Ir2CuO6 (P42/mnm)

The starting structure is a guess, made by putting other elements into another crystal's structure, and relaxing or resizing it with learned potentials.

How was it computed?
r2SCAN: meta-GGA DFT (our DFT code), gave the structure
HSE06: hybrid DFT (our DFT code), at the r2SCAN geometry
PBEsol: plane-wave DFT (our DFT code), relaxed for itself

Computing times, on virtual CPUs of a shared AMD EPYC server
Method | k-points | One run
r2SCAN (our DFT code) | 7×7×3 | 48 s on 1 CPU
r2SCAN (VASP) | 7×7×3 | not given
PBEsol (our DFT code) | 7×7×3 | 32 s on 1 CPU
r2SCAN (our DFT code, second run) | 7×7×3 | 28 s on 1 CPU
HSE06 (our DFT code) | 7×7×3 | 2 min on 6 CPUs
HISS (our DFT code) | 7×7×3 | 2.4 min on 6 CPUs
PBEsol+DMFT (w2dynamics) | 8×8×4 | not given
One run is the wall time to compute the 18-atom cell from scratch, at fixed geometry with those k-points, plus any analysis of its bands, orbitals and charges, which differs between methods. DMFT's k-points and times are for primitive cells, which can have fewer atoms, and one run covers its bands and all the iterations of its loop.

HSE06 tends to make a metal's bands too wide and its moments too large, so a GGA is often nearer to measurement. The density of states is a broadened average over interpolated bands, and can be 20% or more from the value at the Fermi level itself.

What does the calculation predict?
Property | Method and value
Formation energy (eV/atom) | r2SCAN gives −0.824, PBEsol gives −0.787
Volume per atom (Å³) | r2SCAN gives 10.34, PBEsol gives 10.29
Bulk modulus (GPa) | PBEsol gives 242
Density of states within 0.4 eV of E_F (states/eV per atom) | r2SCAN gives 0.66, HSE06 gives 0.39, PBEsol gives 0.67
Shear modulus (GPa) | PBEsol gives 68
Highest phonon at Γ (cm⁻¹) | PBEsol gives 744

It has no band gap in r2SCAN, and the states at the Fermi level are mainly O p and Ir d. It has none in HSE06 or HISS either. Dynamical mean-field theory (PBEsol+DMFT in w2dynamics; U = 9.4 eV and J = 0.98 eV on Cu d; a static U of 8 eV on O p) describes the paramagnet at 600 K. Such results depend on U and J, and some true Mott insulators stay metals. The paramagnet is a Fermi liquid. It has a mass enhancement of 1.3 and no large unscreened d moment.

What is known of its stability?
At 0 K, PBEsol finds no imaginary vibration at the zone centre, though the machine-learned potential SevenNet-l3i5 finds it unstable against strain.

Where are the atoms?
data_Ir2CuO6
_symmetry_space_group_name_H-M 'P42/mnm'
_symmetry_Int_Tables_number 136
_cell_length_a 4.465
_cell_length_b 4.465
_cell_length_c 9.334
_cell_angle_alpha 90
_cell_angle_beta 90
_cell_angle_gamma 90
loop_
_atom_site_label
_atom_site_fract_x
_atom_site_fract_y
_atom_site_fract_z
O1 0.3082 0.3082 0
O2 0.3022 0.3022 0.3297
Cu1 0 0 0
Ir1 0 0 0.3324